Relaxed structures: Pnma Sb2S3(100) on Pnma GdGaO3(001)

2 cells of Sb2S3(100) on 2 of GdGaO3(001), with [010] along [010]; the film is strained by −1.3% and −1.5% in the plane and +1.5% along its normal. The learned potential PET-MAD placed the film on the substrate, for up to three pairs of terminations. DFT then relaxed up to 6 Å on each side of the interface, with the rest of the substrate held and the rest of the film rigid, and the same atoms of each slab alone.

The interface (28 Ga, 28 Gd, 84 O, 48 S and 32 Sb atoms), relaxed in r2SCAN+rVV10:
220
Lattice="0 7.5784 0 -11.0569 0 0 0 0 56" pbc="T T F"
O -9.226 0.176 7.405
O -3.697 0.176 7.405
O -9.224 3.613 7.401
O -3.696 3.613 7.401
O -10.937 5.685 7.82
O -5.408 5.685 7.82
Gd -8.132 1.897 8.175
Gd -2.604 1.897 8.175
Gd -8.627 5.685 8.21
Gd -3.099 5.685 8.21
Ga -10.892 3.82 8.306
Ga -5.363 3.82 8.306
Ga -10.892 7.55 8.308
Ga -5.364 7.55 8.308
O -5.84 1.896 8.489
O -0.311 1.896 8.489
O -7.155 4.176 9.256
O -1.626 4.176 9.256
O -7.153 7.19 9.256
O -1.625 7.19 9.256
O -9.982 4.144 9.966
O -4.454 4.144 9.966
O -9.979 7.218 9.964
O -4.451 7.218 9.964
O -8.519 1.894 10.318
O -2.99 1.894 10.318
Gd -5.903 5.683 10.743
Gd -0.374 5.683 10.743
Ga -8.279 3.797 10.864
Ga -2.75 3.797 10.864
Ga -8.278 7.571 10.864
Ga -2.749 7.571 10.864
Gd -10.713 1.895 10.975
Gd -5.185 1.895 10.975
O -8.082 5.684 11.426
O -2.554 5.684 11.426
O -6.648 0.439 11.92
O -1.12 0.439 11.92
O -6.649 3.35 11.921
O -1.121 3.35 11.921
O -9.398 0.392 12.456
O -3.869 0.392 12.456
O -9.398 3.397 12.456
O -3.869 3.397 12.456
O -10.891 5.684 12.976
O -5.362 5.684 12.976
Gd -7.945 1.895 13.415
Gd -2.416 1.895 13.415
Ga -5.529 0 13.503
Ga 0 0 13.503
Ga -5.529 3.789 13.503
Ga 0 3.789 13.503
Gd -8.641 5.684 13.591
Gd -3.112 5.684 13.591
O -5.694 1.895 14.031
O -0.166 1.895 14.031
O -7.188 4.181 14.551
O -1.659 4.181 14.551
O -7.188 7.186 14.551
O -1.659 7.186 14.551
O -9.952 4.181 15.098
O -4.423 4.181 15.098
O -9.952 7.186 15.098
O -4.423 7.186 15.098
O -8.459 1.895 15.618
O -2.93 1.895 15.618
Ga -8.293 0 16.146
Ga -2.764 0 16.146
Ga -8.293 3.789 16.146
Ga -2.764 3.789 16.146
Gd -5.876 5.684 16.057
Gd -0.348 5.684 16.057
Gd -10.709 1.895 16.234
Gd -5.181 1.895 16.234
O -8.127 5.684 16.673
O -2.598 5.684 16.673
O -6.634 0.392 17.193
O -1.105 0.392 17.193
O -6.634 3.397 17.193
O -1.105 3.397 17.193
O -9.398 0.392 17.741
O -3.869 0.392 17.741
O -9.398 3.397 17.741
O -3.869 3.397 17.741
O -10.891 5.684 18.261
O -5.362 5.684 18.261
Gd -7.945 1.895 18.7
Gd -2.416 1.895 18.7
Ga -5.529 0 18.788
Ga 0 0 18.788
Ga -5.529 3.789 18.788
Ga 0 3.789 18.788
Gd -8.641 5.684 18.877
Gd -3.112 5.684 18.877
O -5.694 1.895 19.316
O -0.166 1.895 19.316
O -7.207 4.197 19.801
O -1.641 4.184 19.834
O -7.207 7.171 19.801
O -1.641 7.184 19.834
O -9.943 4.16 20.406
O -4.379 4.204 20.353
O -9.943 7.207 20.407
O -4.379 7.163 20.353
O -8.428 1.895 20.935
O -2.96 1.895 20.947
Gd -5.915 5.684 21.289
Gd -0.298 5.684 21.327
Ga -2.778 3.796 21.399
Ga -2.778 7.572 21.399
Ga -8.295 0.009 21.499
Gd -10.652 1.894 21.52
Gd -5.212 1.895 21.541
Ga -8.295 3.78 21.499
O -2.535 5.684 21.935
O -8.171 5.684 22.04
O -6.529 0.202 22.236
O -6.529 3.587 22.236
O -1.113 0.406 22.416
O -1.113 3.383 22.415
O -3.893 0.335 23.058
O -9.442 0.418 23.118
O -9.441 3.372 23.118
O -3.893 3.454 23.058
O -10.864 5.684 23.67
O -5.196 5.684 23.808
Ga -5.709 0.017 23.925
Gd -2.438 1.895 23.884
Ga -5.709 3.773 23.925
Ga -0.114 3.809 24.02
Ga -0.113 7.559 24.022
Gd -2.945 5.684 24.082
O -5.767 1.895 24.312
Gd -8.518 5.684 24.291
Gd -8.146 1.895 24.585
O -0.142 1.895 24.584
O -7.277 3.985 24.888
O -7.277 7.384 24.888
O -1.785 3.959 24.992
O -1.786 7.408 24.993
S -9.987 3.825 26.496
S -9.991 7.544 26.496
Sb -0.57 1.898 26.742
Sb -0.854 5.691 27.238
S -7.176 1.894 27.37
S -7.232 5.685 27.364
S -2.524 3.841 28.392
S -2.521 7.529 28.386
Sb -8.209 3.799 28.672
Sb -8.205 7.569 28.677
Sb -4.625 1.897 29.278
Sb -4.456 5.686 29.271
S -10.86 1.895 29.402
S -10.781 5.683 29.458
S -6.034 0.036 30.305
S -6.029 3.757 30.307
Sb -1.325 0.046 30.58
Sb -1.314 3.737 30.578
S -3.193 1.895 31.282
S -3.204 5.685 31.346
S -8.76 0.009 32.31
S -8.76 3.798 32.31
Sb -7.013 1.924 32.979
Sb -7.013 5.713 32.979
S -0.46 1.897 33.242
S -0.46 5.687 33.242
S -5.26 0.007 34.14
S -5.26 3.796 34.14
Sb -10.253 0.005 34.368
Sb -10.253 3.795 34.368
Sb -3.009 1.914 35.014
Sb -3.009 5.703 35.014
S -8.021 1.907 35.241
S -8.021 5.696 35.241
S -1.759 0.02 36.154
S -1.759 3.809 36.154
Sb -6.257 3.779 36.41
Sb -6.257 7.569 36.41
S -4.509 1.905 37.066
S -4.509 5.694 37.066
S -10.032 0.015 38.113
S -10.032 3.804 38.113
Sb -0.718 1.891 38.784
Sb -0.718 5.68 38.784
S -7.275 1.91 39.049
S -7.275 5.699 39.049
S -2.481 0.014 39.949
S -2.481 3.803 39.949
Sb -8.541 0.018 40.172
Sb -8.541 3.807 40.172
Sb -4.726 1.903 40.824
Sb -4.726 5.692 40.824
S -10.777 1.897 41.051
S -10.777 5.686 41.051
S -5.984 0.004 41.954
S -5.984 3.794 41.954
Sb -1.481 0.021 42.212
Sb -1.481 3.81 42.212
S -3.226 1.901 42.88
S -3.226 5.691 42.88
S -8.797 3.788 43.875
S -8.797 7.577 43.875
Sb -7.019 1.895 44.569
Sb -7.019 5.684 44.569
S -0.514 1.896 44.896
S -0.514 5.685 44.896
S -5.309 3.784 45.712
S -5.309 7.573 45.712
Sb -10.2 0.003 45.949
Sb -10.2 3.793 45.949
Sb -2.83 1.893 46.724
Sb -2.83 5.682 46.724
S -8.081 1.892 46.795
S -8.081 5.682 46.795
S -1.703 3.784 47.929
S -1.703 7.573 47.929
Sb -6.214 0.004 47.986
Sb -6.214 3.793 47.986
S -4.567 1.896 48.692
S -4.567 5.686 48.692

The strained slab of Pnma Sb2S3(100) alone (48 S and 32 Sb atoms), relaxed in r2SCAN+rVV10:
80
Lattice="0 7.5784 0 -11.0569 0 0 0 0 35.84" pbc="T T F"
S -10.05 0.003 6.81
S -10.05 3.792 6.809
Sb -0.65 1.898 7.529
Sb -0.652 5.687 7.53
S -7.185 1.898 7.594
S -7.186 5.687 7.594
S -2.491 0.001 8.724
S -2.491 3.791 8.724
Sb -8.348 0.003 8.773
Sb -8.348 3.792 8.772
Sb -4.665 1.899 9.576
Sb -4.665 5.688 9.576
S -10.788 1.897 9.788
S -10.788 5.686 9.788
S -6.012 0.003 10.634
S -6.013 3.792 10.634
Sb -1.451 0.002 10.956
Sb -1.451 3.791 10.955
S -3.236 1.897 11.636
S -3.236 5.686 11.636
S -8.733 0.012 12.631
S -8.733 3.801 12.631
Sb -6.986 1.928 13.3
Sb -6.986 5.717 13.3
S -0.433 1.901 13.564
S -0.433 5.69 13.564
S -5.233 0.01 14.462
S -5.233 3.799 14.462
Sb -10.226 0.009 14.69
Sb -10.226 3.798 14.69
Sb -2.982 1.917 15.335
Sb -2.982 5.706 15.335
S -7.995 1.91 15.562
S -7.995 5.699 15.562
S -1.732 0.024 16.476
S -1.732 3.813 16.476
Sb -6.23 3.783 16.731
Sb -6.23 7.572 16.731
S -4.482 1.908 17.387
S -4.482 5.697 17.387
S -10.005 0.018 18.434
S -10.005 3.807 18.434
Sb -0.691 1.894 19.105
Sb -0.691 5.683 19.105
S -7.248 1.913 19.37
S -7.248 5.702 19.37
S -2.454 0.017 20.27
S -2.454 3.807 20.27
Sb -8.514 0.021 20.493
Sb -8.514 3.81 20.493
Sb -4.699 1.907 21.145
Sb -4.699 5.696 21.145
S -10.75 1.9 21.372
S -10.75 5.689 21.372
S -5.957 0.008 22.276
S -5.957 3.797 22.276
Sb -1.454 0.024 22.534
Sb -1.454 3.813 22.534
S -3.199 1.905 23.201
S -3.199 5.694 23.201
S -8.771 0.002 24.196
S -8.771 3.791 24.196
Sb -6.992 1.899 24.891
Sb -6.992 5.688 24.891
S -0.487 1.9 25.217
S -0.487 5.689 25.217
S -5.282 3.787 26.034
S -5.282 7.576 26.034
Sb -10.173 0.007 26.27
Sb -10.173 3.796 26.27
Sb -2.803 1.896 27.045
Sb -2.803 5.685 27.045
S -8.054 1.896 27.116
S -8.054 5.685 27.116
Sb -6.187 0.007 28.307
Sb -6.187 3.796 28.307
S -1.676 3.787 28.25
S -1.676 7.576 28.25
S -4.54 1.9 29.013
S -4.54 5.689 29.013
